Relaxed structures from a DFT study of Co substituting for Al at the Σ3 (112)[1-10] symmetric tilt grain boundary in CsCl-type NiAl

They can include metastable forms and reference structures, such as a clean host or a free molecule. Learned potentials proposed many of the starting structures, and made any amorphous part.

A bicrystal and its third vector (Al43CoNi44, net moment 2.4 μB), relaxed in r2SCAN:
88
Lattice="4.05 4.9602 -0.0015 -4.05 4.9602 -0.0015 0 -0.0077 25.9219" pbc="T T T"
Ni -1.013 3.329 0.004
Al -1.012 5.804 0
Al 3.037 5.805 0.002
Ni -1.012 8.29 0.002
Al 1.013 2.49 1.309
Ni -3.037 4.936 1.265
Ni 1.012 4.936 1.263
Al 1.013 7.45 1.309
Ni -1.012 1.656 2.357
Al -1.012 4.146 2.389
Al 3.038 4.146 2.387
Ni -1.012 6.615 2.354
Ni 1.013 3.336 3.583
Al -3.038 5.798 3.563
Al 1.013 5.798 3.565
Ni 1.012 8.297 3.583
Al -1.012 2.492 4.73
Ni -1.013 4.98 4.738
Ni 3.038 4.978 4.739
Al -1.012 7.453 4.73
Ni 1.013 1.672 5.887
Al -3.038 4.145 5.917
Al 1.013 4.145 5.915
Ni 1.012 6.632 5.887
Ni -1.013 3.289 7.093
Al -1.013 5.777 7.075
Al 3.037 5.774 7.069
Ni -1.013 8.249 7.1
Al 1.01 2.469 8.248
Al 1.015 7.43 8.248
Ni -3.04 4.941 8.257
Ni 1.014 4.941 8.256
Ni -1.013 1.622 9.392
Al -1.013 4.123 9.421
Al 3.037 4.116 9.438
Ni -1.013 6.594 9.388
Ni 1.023 3.32 10.607
Al -3.023 5.806 10.598
Al 0.997 5.806 10.6
Ni 1.001 8.28 10.608
Al -1.013 2.491 11.659
Ni -1.013 5.003 11.707
Ni 3.037 5.01 11.711
Co -1.013 7.437 11.733
Ni 0.974 1.612 12.973
Al -3.041 4.1 12.953
Al 1.015 4.1 12.951
Ni 1.05 6.572 12.974
Ni -1.012 4.967 14.217
Ni 3.037 4.986 14.199
Al -1.013 7.421 14.176
Al -1.013 2.467 14.273
Ni 1.022 3.303 15.307
Al -3.037 5.771 15.335
Al 1.012 5.771 15.336
Ni 1.003 8.264 15.307
Ni -1.013 1.615 16.547
Al -1.013 4.119 16.512
Al 3.037 4.116 16.501
Ni -1.013 6.595 16.501
Al 1.015 2.456 17.673
Ni -3.041 4.928 17.681
Ni 1.015 4.928 17.68
Al 1.01 7.416 17.673
Ni -1.013 3.278 18.828
Al -1.013 5.766 18.847
Ni -1.013 8.232 18.826
Al 3.037 5.762 18.862
Ni 1.014 1.657 20.037
Al -3.038 4.129 20.014
Al 1.013 4.129 20.013
Ni 1.011 6.617 20.038
Al -1.013 2.477 21.198
Ni -1.013 4.962 21.183
Ni 3.037 4.964 21.19
Al -1.013 7.437 21.195
Ni 1.013 3.32 22.345
Ni 1.012 8.28 22.345
Al -3.037 5.782 22.36
Al 1.012 5.782 22.361
Al -1.013 4.13 23.54
Al 3.037 4.13 23.54
Ni -1.012 1.641 23.573
Ni -1.013 6.601 23.569
Al 1.013 2.474 24.619
Al 1.012 7.434 24.618
Ni -3.037 4.92 24.664
Ni 1.011 4.92 24.662
